Relaxed structures from a DFT study of randomly placed B atoms on Si sites in TiSi2 (Fddd); 6.2 per 100 lattice sites, or 9% of the Si sites

They can include metastable forms, forms that only their symmetry keeps from distorting, and reference structures, such as a clean host or a free molecule. Many lattices were held, and may come from another functional. Learned potentials proposed many of the starting structures, and made any amorphous part.

A periodic cell (13 B, 127 Si and 70 Ti atoms), relaxed in PBEsol with the lattice free:
210
Lattice="-4.7313 -12.1618 4.205 4.7297 4.057 12.6217 -11.841 8.1156 4.2129" pbc="T T T"
Si -1.198 -3.337 2.096
Ti -3.553 -2.021 2.124
Si -1.204 -0.71 2.131
Si -3.57 0.708 2.145
Si -4.742 -10.845 4.205
Si -2.345 -6.777 4.199
Si -4.733 -5.398 4.221
Ti -7.137 -4.058 4.223
Ti -2.373 -4.04 4.219
Si -4.756 -2.733 4.209
Ti -0.007 0.014 4.217
Si -7.111 1.293 4.232
Si -2.346 1.346 4.231
Si -9.476 2.718 4.206
Si -9.43 5.373 4.248
Ti -4.7 -8.133 4.278
Si -7.163 -1.365 4.253
Ti -4.731 -0.007 4.31
Ti -7.094 4.034 4.298
Si -2.469 -1.262 4.358
Si -4.845 2.759 4.38
Si -10.55 -4.785 6.169
Si -8.384 -3.306 6.204
Ti -5.911 -10.127 6.305
B -3.584 -8.777 6.341
Si -10.679 -7.408 6.346
Si -5.901 -7.43 6.332
Ti -8.317 -6.06 6.253
Ti -3.551 -6.133 6.316
Si -1.21 -4.754 6.328
Si -5.932 -4.74 6.318
Si -3.562 -3.232 6.318
Ti -10.629 -2.043 6.274
Ti -5.92 -2.01 6.309
Ti -1.19 -2.014 6.336
Si -10.661 0.686 6.324
Ti -13.018 2.04 6.303
Ti -3.564 1.957 6.341
Ti 1.153 1.992 6.334
Ti -8.271 2.059 6.303
Si -1.181 3.341 6.273
Si -10.646 3.38 6.317
B -5.944 3.426 6.328
Si -3.615 4.698 6.288
Ti -10.653 6.099 6.311
Si -8.321 -8.812 6.351
Si -13 -0.718 6.38
Si -8.282 -0.663 6.363
B -3.589 -0.712 6.354
Si -5.925 0.738 6.381
Si -1.11 0.707 6.421
Ti -5.934 6.064 6.391
Si -8.124 4.774 6.488
Si -4.637 -9.403 8.296
Si -4.682 -1.268 8.313
Si 2.439 2.73 8.283
Si -7.017 2.901 8.286
Ti -7.111 -8.095 8.422
Ti -2.387 -8.135 8.418
Si -9.471 -6.75 8.417
Si -4.74 -6.772 8.442
Si -11.796 -5.377 8.391
Si -7.156 -5.358 8.431
Si -2.382 -5.394 8.426
Ti -14.199 -4.044 8.422
Ti -4.744 -4.04 8.416
Ti 0 -4.043 8.418
Si -7.131 -2.715 8.405
Si -2.362 -2.73 8.433
Si -9.459 -1.398 8.391
Si -0.004 -1.189 8.404
Ti -2.409 -0.009 8.384
B -0.031 1.329 8.394
Si -9.471 1.444 8.36
Si -11.858 2.738 8.425
Si -2.337 2.689 8.377
Ti -0.012 3.996 8.407
Ti -9.465 4.073 8.44
Ti -4.776 4.057 8.353
Si -11.855 5.414 8.424
B -7.079 5.407 8.429
Si -2.431 5.407 8.406
Si -9.398 6.757 8.359
Ti -9.495 -4.035 8.453
Ti -11.753 -0.022 8.508
Ti -7.163 0.061 8.537
Si -4.762 1.346 8.452
Si -11.72 -2.743 8.585
Si -14.276 -1.305 8.612
Si -4.914 6.756 8.602
B -9.403 0.04 9.884
Si 1.072 0.741 10.364
Si -6 4.889 10.376
Ti -8.262 6.056 10.434
Si -3.508 -7.48 10.546
Ti -1.177 -6.157 10.512
Ti -5.942 -6.083 10.526
Si -3.569 -4.757 10.529
Si -12.93 -4.68 10.478
B -10.701 -3.502 10.533
Si -5.95 -3.36 10.491
Si -1.189 -3.379 10.528
Si -15.372 -3.256 10.53
Ti -3.586 -2.022 10.514
Ti 1.171 -2.033 10.489
Si -1.226 -0.719 10.519
Si -13.065 0.662 10.521
Si -3.588 0.692 10.538
Ti -10.655 1.985 10.507
Ti -5.974 2.015 10.507
Ti -1.184 2.009 10.466
Si -8.272 3.251 10.484
Si 1.191 3.341 10.511
Si -3.577 3.362 10.492
Si -10.667 4.746 10.523
Si -1.2 4.747 10.507
Ti -3.567 6.089 10.54
Si -10.629 7.38 10.49
B -5.919 7.411 10.527
Si -8.246 8.806 10.533
Si -8.422 -4.689 10.61
Ti -12.941 -1.984 10.62
Ti -8.278 -1.954 10.555
Si -6.013 -0.712 10.687
B -8.026 0.695 10.665
Si -9.629 -2.73 12.44
Ti -9.512 -0.044 12.388
Si -7.02 6.821 12.447
Si -2.387 -6.775 12.638
Si -4.759 -5.401 12.63
Si 0 -5.406 12.625
Ti -11.809 -4.067 12.633
Ti -2.376 -4.053 12.632
Ti -7.124 -3.992 12.621
Si -14.22 -2.773 12.639
Si -4.81 -2.679 12.607
Si 0.002 -2.726 12.622
B -6.981 -1.316 12.618
Ti -0.01 0.007 12.601
Si -7.163 1.122 12.569
Si -11.851 1.324 12.585
Si -2.39 1.339 12.63
Si 2.331 1.317 12.588
Si -9.463 2.724 12.592
Si -4.758 2.711 12.614
Si -0.022 2.735 12.621
Ti -7.106 4.051 12.571
Ti -2.383 4.054 12.625
Ti 2.352 4.059 12.629
Si -4.76 5.344 12.597
Si -9.46 5.404 12.591
Si -0.023 5.394 12.638
Si -2.376 6.782 12.639
Ti -9.485 8.138 12.59
Ti -4.762 8.087 12.569
Si -7.102 9.442 12.633
Si -2.415 -1.312 12.657
Ti -4.757 -0.007 12.695
Si -12.09 -1.313 12.976
Si -8.2 -0.756 14.484
Si -10.657 0.597 14.642
Si -1.175 -7.416 14.708
Ti -3.557 -6.075 14.735
Si -5.937 -4.722 14.736
Si -8.338 -3.381 14.692
Si -3.58 -3.351 14.707
Si 1.186 -3.363 14.742
Ti -10.626 -2.122 14.731
Ti -5.93 -1.985 14.737
Ti -1.189 -2.029 14.729
Si 1.176 -0.694 14.721
Si -1.215 0.683 14.728
Ti -8.292 1.998 14.695
Si -10.654 3.319 14.725
Si -5.947 3.365 14.7
Si -8.293 4.747 14.7
Si -3.576 4.764 14.73
Ti -5.94 6.102 14.693
Si -8.289 7.408 14.676
Si -3.559 7.431 14.734
Si -5.907 8.829 14.727
Ti -8.306 10.145 14.702
Si -1.182 -4.744 14.753
B -13.143 -0.639 14.764
Ti -3.588 2.01 14.792
Si -1.204 3.356 14.771
Ti -1.197 6.091 14.766
Si -3.673 -0.744 14.888
Si -5.829 0.765 14.883
Ti -4.746 -4.019 16.846
Si -7.081 -2.708 16.832
Si -2.411 -2.695 16.812
B -4.737 -1.397 16.825
Si -9.453 -1.328 16.776
Ti -11.872 -0.015 16.753
Ti -7.114 -0.025 16.798
Si -9.478 1.299 16.816
B -4.768 1.392 16.84
Si -7.08 2.676 16.811
Ti -9.466 4.039 16.837
Ti -4.752 4.015 16.836
Si -7.11 5.372 16.817
Si -9.481 6.794 16.805
Ti -7.114 8.114 16.824
Si -7.116 10.842 16.822
Si -2.39 -5.362 16.852
Ti -8.293 -2.005 18.93
Si -10.647 -0.684 18.896
Si -8.245 0.724 18.957
Ti -10.629 2.043 18.967

A periodic cell (13 B, 127 Si and 70 Ti atoms), relaxed in PBEsol with the lattice free:
210
Lattice="-11.8541 -4.0642 0.0095 2.351 -12.1548 8.4085 -2.3748 8.1108 12.6307" pbc="T T T"
Si -5.824 -0.747 1.979
Ti -10.671 -6.109 2.12
Si -8.296 -4.789 2.118
Si -10.693 -3.358 2.092
Si -5.906 -3.373 2.15
Si -1.242 -3.333 2.103
Ti -8.291 -2.04 2.126
Ti -3.588 -2.031 2.052
Si -1.222 -0.715 2.093
Si -7.145 -6.75 4.232
Si -9.511 -5.378 4.239
Si -4.718 -5.449 4.163
Ti -11.875 -4.068 4.216
Ti -7.122 -4.058 4.222
Si -0.013 -2.756 4.223
Si -9.496 -2.728 4.231
Si -11.88 -1.34 4.212
Si -7.079 -1.329 4.234
Si -2.4 -1.33 4.223
Ti -4.738 -0.032 4.235
Si -2.394 1.32 4.224
Ti -9.504 -8.146 4.263
B -2.266 -6.687 4.276
Si -0.091 -5.403 4.276
Ti -2.412 -4.088 4.269
Si -4.652 -2.778 4.353
B -7.95 -9.976 4.764
Si -1.309 -7.391 6.196
Ti -10.685 -10.138 6.343
Ti -5.973 -10.106 6.323
Ti -1.212 -10.147 6.319
Si 1.15 -8.917 6.305
Si -5.939 -7.423 6.263
Ti -3.543 -6.059 6.254
Si -10.712 -4.748 6.339
Si -5.88 -4.737 6.28
Si -8.3 -3.361 6.344
B -3.575 -3.416 6.289
Ti -10.681 -1.976 6.327
Ti -1.19 -2.025 6.313
B -10.681 0.67 6.33
Si -1.22 0.682 6.335
Si -1.188 3.367 6.323
Si -8.284 -11.484 6.36
Si -3.696 -8.837 6.393
Si -8.284 -8.724 6.353
Ti -8.34 -6.088 6.375
Si -1.231 -4.685 6.375
Ti -5.896 -2.023 6.401
Si -3.635 -0.834 6.447
Si -8.316 -0.671 6.35
Ti -3.583 1.996 6.388
Si -10.598 -7.364 6.469
Si -5.799 0.715 6.464
Si -2.567 -2.726 8.22
Si -9.592 -14.919 8.287
Ti -4.743 -4.025 8.349
Si -9.588 1.29 8.281
Si -7.132 -13.486 8.418
B -2.377 -13.544 8.407
Ti -9.511 -12.149 8.415
Ti -4.761 -12.119 8.407
Ti -0.004 -12.137 8.35
Si -2.416 -10.897 8.384
Si -7.079 -10.768 8.449
B -4.776 -9.455 8.394
Si -0.044 -9.412 8.411
Si -9.486 -9.333 8.425
Ti -7.108 -8.09 8.39
Ti -2.399 -8.131 8.396
Si -4.744 -6.86 8.373
B -9.498 -6.762 8.433
Si -0.031 -6.782 8.404
Si -7.122 -5.4 8.419
Si -2.398 -5.396 8.418
Ti -9.496 -4.123 8.428
Ti -0.013 -4.026 8.443
Si -11.869 -2.713 8.413
Si -9.49 -1.359 8.446
B -4.706 -1.424 8.379
Ti -11.837 0.017 8.385
Ti -7.092 -0.007 8.42
B -4.727 1.432 8.433
Si -7.087 2.669 8.364
Si -7.083 -2.701 8.45
Si -0.109 -1.318 8.511
Ti -2.394 -0.029 8.471
Si -2.448 2.676 8.485
Ti -4.777 4.041 8.48
Ti -3.593 -10.125 10.446
Si -5.852 -8.854 10.372
Si -8.399 -7.379 10.38
Ti -3.587 -1.979 10.399
Si -5.848 -0.731 10.416
Si -3.66 0.737 10.419
Ti -5.896 2.038 10.448
Si -8.316 -12.863 10.531
Si -1.211 -11.461 10.5
Ti -8.326 -10.137 10.538
Ti 1.164 -10.14 10.497
Si -10.696 -8.814 10.543
Si -1.207 -8.801 10.517
Si -3.559 -7.392 10.502
Si 1.182 -7.382 10.542
Ti -10.662 -6.093 10.477
Ti -5.929 -6.105 10.502
Ti -1.202 -6.059 10.526
Si -8.284 -4.759 10.532
Si -3.569 -4.724 10.491
Si -10.71 -3.409 10.497
Si -5.921 -3.38 10.511
Si -1.24 -3.167 10.469
Ti -8.311 -2.039 10.525
B -1.195 -0.699 10.484
Si -13.039 0.672 10.533
Si -8.312 0.694 10.503
Ti -10.652 2.024 10.513
Ti -1.189 1.977 10.543
Si -8.228 3.386 10.481
B -5.945 4.706 10.506
Ti -3.564 6.149 10.522
Si -5.93 -11.484 10.561
Si -10.675 -0.705 10.56
Si -3.61 3.447 10.578
Si -2.309 -1.268 12.444
Si -4.947 5.443 12.437
Si -4.707 -10.869 12.636
Si -2.39 -9.455 12.617
Si -7.095 -9.407 12.582
Ti -9.481 -8.107 12.618
Ti -4.757 -8.113 12.594
Ti -0.025 -8.094 12.631
Si -7.134 -6.806 12.599
Si -2.386 -6.774 12.635
Si -9.5 -5.371 12.611
Si -4.749 -5.377 12.617
Si -0.003 -5.371 12.643
Ti -11.899 -4.074 12.561
Ti -7.11 -4.046 12.635
Ti -2.373 -4.038 12.606
Si -4.71 -2.696 12.598
Si -0.009 -2.737 12.596
Si -7.084 -1.393 12.551
Ti -4.785 0.023 12.637
Si -11.843 1.325 12.635
Si -2.45 1.337 12.604
Si -7.123 1.405 12.551
Si -9.462 2.747 12.618
Si -4.754 2.745 12.641
Ti -11.849 4.052 12.646
Ti -7.103 4.105 12.582
Ti -2.372 4.067 12.647
Si -2.386 6.767 12.649
Ti -7.153 -12.148 12.69
Si -9.511 -2.697 12.668
Si -11.863 -1.356 12.69
Ti -9.417 -0.019 12.689
Si -9.428 5.429 12.681
Si -9.401 -10.864 12.773
B -7.269 -0.057 14.091
Ti -5.949 -10.15 14.699
Si -8.313 -8.927 14.72
Si -3.571 -8.797 14.716
Si -10.684 -7.422 14.746
Si -5.931 -7.402 14.738
Ti -8.311 -6.085 14.726
Si -5.922 -4.755 14.742
Si -1.213 -4.752 14.749
Si -10.695 -4.747 14.712
Si -8.304 -3.361 14.723
Si -3.551 -3.338 14.746
Ti -5.934 -1.98 14.718
Ti -1.213 -2.023 14.708
Si -3.535 -0.748 14.698
Si -1.237 0.69 14.665
Ti -8.301 1.957 14.733
Si -5.941 3.369 14.712
Ti -10.689 -10.161 14.767
Si -1.218 -7.426 14.758
Ti -3.584 -6.081 14.753
Si -13.088 -0.708 14.792
Si -10.668 0.659 14.78
Ti -3.573 2.037 14.785
Ti -10.644 -1.989 14.871
Si -5.66 0.772 15.058
Ti -7.211 -0.075 16.746
Ti -7.135 -8.121 16.825
Si -9.483 -6.771 16.842
Si -0.038 -6.77 16.85
Si -11.873 -5.377 16.824
Si -7.103 -5.377 16.85
Ti -9.503 -3.996 16.828
Si -12.042 -2.8 16.777
Si -7.139 -2.709 16.823
Ti -2.407 -0.002 16.827
Si -9.528 -9.412 16.857
Si -2.417 -5.358 16.853
Ti -4.753 -4.038 16.858
Ti -0.043 -4.022 16.893
Si -4.768 -1.222 16.855
Si -4.668 -6.816 16.99
Si -2.307 -2.77 16.962
Ti -10.692 -6.069 18.927
Si -8.306 -4.732 18.942
B -1.176 -3.357 18.95
Si -5.955 -3.336 18.929
Si -10.723 -8.761 18.981
Si -8.287 -7.4 18.96
Ti -5.915 -6.064 19.013
Si -3.659 -4.833 19.041

A periodic cell (13 B, 127 Si and 70 Ti atoms), relaxed in PBEsol with the lattice free:
210
Lattice="-11.8367 -0.0106 -4.2092 -2.3744 -12.1624 8.408 -2.3641 8.1253 12.6395" pbc="T T T"
Si -8.083 -0.646 -2.267
Ti -10.623 -2.049 -2.163
Si -10.609 0.689 -2.1
Si -7.112 -2.736 -0.053
Ti -7.092 0.053 -0.064
Si -11.866 -5.488 -0.042
Ti -9.466 -4.039 -0.022
Si -11.846 -2.681 -0.038
Si -9.421 -1.278 -0.04
Si -4.762 -1.333 0.007
Ti -11.818 -0.011 0.016
Ti -2.372 -0.015 -0.012
Si -9.418 1.356 0.031
B -12.175 -4.201 1.523
Ti -5.922 2.047 2.014
Si -13.037 -7.447 2.107
Ti -10.672 -6.051 2.082
Si -8.268 -4.765 2.092
Si -5.924 -3.331 2.109
Ti -8.264 -2.02 2.126
Ti -3.552 -2.013 2.114
Si -10.645 -0.717 2.143
Si -5.938 -0.695 2.111
Si -1.173 -0.677 2.102
Si -13.031 0.677 2.13
Si -8.275 0.686 2.122
Si -3.586 0.732 2.055
Ti -10.639 2.021 2.118
Si -13.02 3.346 2.099
Si -10.503 -3.272 2.198
Ti -13.005 -2.092 2.161
Si -11.844 -9.45 4.227
Ti -9.482 -8.133 4.209
Si -7.147 -6.896 4.179
Si -11.89 -6.756 4.17
Si -9.484 -5.382 4.198
Ti -11.903 -4.071 4.161
Ti -7.108 -4.06 4.225
Si -4.725 -2.745 4.241
Si -2.361 -1.317 4.248
Ti -4.709 -0.013 4.22
Si -11.805 1.316 4.226
Si -7.068 1.344 4.185
Si -2.363 1.326 4.184
Si -9.421 2.731 4.205
Si -4.747 2.74 4.206
Ti -11.828 4.052 4.227
Si -4.742 -5.408 4.26
Ti -2.316 -4.067 4.278
Si -9.453 -2.712 4.268
Si -11.928 -1.287 4.349
Ti -9.426 -0.02 4.278
Si -7.166 -1.293 4.362
Ti -5.964 -10.13 6.21
Si -6.017 -7.449 6.239
Ti -13.13 -6.021 6.219
B -13.119 -3.546 6.215
B -8.33 -11.488 6.291
Si -8.296 -9.023 6.259
Si -13.068 -8.763 6.321
Si -3.56 -8.809 6.304
Si -10.678 -7.384 6.282
Ti -8.313 -6.08 6.301
Si -5.942 -4.763 6.348
Si -10.735 -4.677 6.294
Si -8.275 -3.269 6.332
Ti -10.667 -1.989 6.311
B -13.008 -0.623 6.328
B -8.252 -0.643 6.335
Si -5.954 0.64 6.285
Si -10.605 0.672 6.337
Ti -13.008 1.999 6.328
Ti -3.544 2.024 6.306
Si -10.618 3.331 6.314
Si -8.27 4.743 6.303
Ti -10.628 -10.101 6.378
Ti -3.522 -6.05 6.421
Si -3.509 -3.371 6.403
Ti -5.893 -2.034 6.367
Si -3.558 -0.749 6.388
Ti -8.244 1.996 6.362
Si -6.009 3.311 6.439
Si -12.907 4.783 6.457
Ti -10.642 6.086 6.476
Si -7.282 -10.834 8.199
Si -4.931 -6.938 8.289
Si -14.267 -6.801 8.303
Si -11.912 -2.77 8.282
Si -14.087 -1.266 8.272
Si -9.363 -1.263 8.273
Ti -11.852 -0.01 8.345
Si -2.371 -10.837 8.414
Si -14.192 -9.454 8.427
Si -4.78 -9.489 8.372
B -9.477 -9.43 8.41
Ti -7.16 -8.161 8.38
Ti -11.833 -8.135 8.392
Si -9.485 -6.935 8.388
Si -11.846 -5.419 8.382
Si -7.15 -5.407 8.431
Ti -9.481 -4.062 8.395
Ti -14.154 -4.02 8.384
Si -7.102 -2.737 8.428
Ti -7.105 0.011 8.416
Si -14.22 1.336 8.415
Si -4.789 1.374 8.369
B -7.073 2.629 8.406
Si -2.361 2.711 8.432
Si -11.831 2.847 8.416
Ti -14.209 4.072 8.442
Ti -4.739 4.064 8.431
Ti -9.491 4.159 8.393
Si -7.132 5.396 8.401
Si -14.167 6.754 8.406
B -9.461 6.766 8.443
Ti -2.437 -8.064 8.459
Ti -4.735 -4.116 8.462
Ti -2.338 -0.027 8.508
Si -9.411 1.421 8.467
B -11.843 5.411 8.463
Si -2.339 5.379 8.452
Si -2.28 -2.755 8.589
Si -4.848 -1.266 8.575
B -3.47 -6.153 9.359
Si -10.55 -8.848 10.393
Si -8.193 3.349 10.359
Si -10.736 4.824 10.413
Ti -3.554 -10.066 10.499
Si -5.913 -8.794 10.482
Si -13.012 -7.412 10.5
Si -8.268 -7.382 10.509
Ti -10.643 -6.092 10.509
Ti -5.835 -6.085 10.498
Si -13.007 -4.767 10.517
Si -8.296 -4.739 10.535
Si -10.673 -3.318 10.487
Si -5.913 -3.236 10.532
Ti -13.015 -2.022 10.485
Ti -8.29 -2.007 10.492
Ti -3.538 -1.962 10.535
Si -10.635 -0.699 10.472
B -5.971 -0.661 10.522
Si -13.006 0.703 10.5
Si -8.244 0.668 10.548
Si -3.587 0.694 10.509
Ti -5.948 2.024 10.463
Ti -10.657 2.054 10.52
Si -13.037 3.357 10.538
Si -3.538 3.374 10.531
Si -5.93 4.778 10.516
Ti -8.297 6.137 10.46
Ti -3.55 6.099 10.535
B -3.445 -7.423 10.608
Si -3.471 -4.55 10.563
Si -5.972 7.467 10.557
Si -7.034 -1.265 12.502
Ti -9.459 -8.1 12.615
Ti -4.702 -8.075 12.554
Si -11.846 -6.782 12.644
Si -7.085 -6.768 12.609
Si -4.695 -5.341 12.618
Ti -7.094 -4.027 12.624
Si -14.175 -2.735 12.634
Si -9.478 -2.716 12.635
Si -4.707 -2.697 12.625
Si -11.816 -1.328 12.628
Ti -14.202 -0.003 12.632
Ti -9.468 0.007 12.633
Ti -4.766 -0.004 12.568
Si -11.834 1.347 12.622
Si -7.114 1.343 12.636
Si -4.761 2.731 12.613
Si -9.444 2.768 12.592
Ti -7.115 4.066 12.62
Si -4.755 5.396 12.634
Si -14.176 -5.39 12.659
Si -9.493 -5.357 12.661
Ti -11.819 -4.056 12.653
Si -5.907 -7.415 14.721
Ti -8.277 -6.097 14.731
Ti -3.535 -6.086 14.733
Si -5.917 -4.754 14.73
Si -15.389 -4.739 14.721
Si -8.308 -3.371 14.73
Si -3.531 -3.339 14.723
Ti -15.393 -2.019 14.733
Ti -5.932 -2.005 14.704
Si -13.019 -0.71 14.748
Si -3.523 -0.703 14.678
Si -10.681 0.709 14.725
Si -5.922 0.707 14.732
Ti -3.569 2.035 14.726
Si -12.996 -3.327 14.78
Ti -10.647 -2.018 14.828
Si -8.385 -0.747 14.845
Ti -8.288 2.039 14.752
Si -5.922 3.381 14.77
Si -3.566 4.762 14.757
Si -10.747 -4.788 14.913
Si -7.125 -5.359 16.847
Ti -14.19 -4.122 16.829
Ti -4.728 -4.041 16.828
Si -7.135 -2.682 16.795
B -9.5 -1.307 16.845
Si -4.731 -1.299 16.811
Ti -7.114 0.002 16.845
Ti -9.499 -3.975 16.912
Si -4.749 1.373 16.887
Si -11.736 -2.781 17.014
Si -5.932 -3.338 18.924
